Orthorhombic TiNb3B4 from first principles

The starting structure is a guess, made by putting other elements into another crystal's structure, and relaxing or resizing it with learned potentials.

How was it computed?
r2SCAN: meta-GGA DFT, gave the structure
HSE06: hybrid DFT, relaxed for itself

Computing times, on virtual CPUs of a shared AMD EPYC server
Method | k-points | One run
r2SCAN | 11×11×4 | 67 s on 1 CPU
r2SCAN+SOC | 11×11×4 | 2.1 min on 2 CPUs
HSE06 | 9×9×3 | 79 s on 2 CPUs
HSEsol+SOC | 9×9×3 | 4 min on 8 CPUs
One run is the wall time to compute the 8-atom cell from scratch, at fixed geometry with those k-points, plus any analysis of its bands, orbitals and charges, which differs between methods.

The resistivity is only the part that phonons cause in a perfect, ordered crystal, by the Boltzmann equation with harmonic phonons and no thermal expansion. In tests, half of 74 compounds measured 1.1 to 2 times r2SCAN's value, or 1.2 to 2.1 times PBEsol's, in part from their defects. A quarter measured more, carbides often several times as much, and a few about a third less than was computed. The mean over directions is the inverse of the mean conductivity, and is near a polycrystal's value. HSE06 tends to make a metal's bands too wide and its moments too large, so a GGA is often nearer to measurement.

Where are the atoms?
{"space_group": "Pmm2 (No. 25)", "abc_angstrom": [3.137, 3.281, 8.708], "angles": [90, 90, 90], "sites": [["B", "1a", 0, 0, 0.7039], ["B", "1b", 0, 0.5, 0.1973], ["B", "1c", 0.5, 0, 0.5875], ["B", "1d", 0.5, 0.5, 0.0833], ["Ti", "1a", 0, 0, 0.9983], ["Nb", "1b", 0, 0.5, 0.4983], ["Nb", "1c", 0.5, 0, 0.2864], ["Nb", "1d", 0.5, 0.5, 0.792]]}

What does the calculation predict?
Method | Formation energy (eV/atom) | Volume per atom (Å³) | Resistivity from phonons at 300 K (mean over directions), in μΩ cm | Bulk modulus (GPa)
r2SCAN | −0.876 | 11.20 | 14.7 | n/a
HSE06 | −0.948 | 11.05 | n/a | 272

It has no band gap in r2SCAN, and the states at the Fermi level are mainly Nb d and Ti d. It has none in HSE06 or HSEsol+SOC either.

What is known of its stability?
At 0 K, r2SCAN finds no imaginary vibration in a supercell of 256 atoms.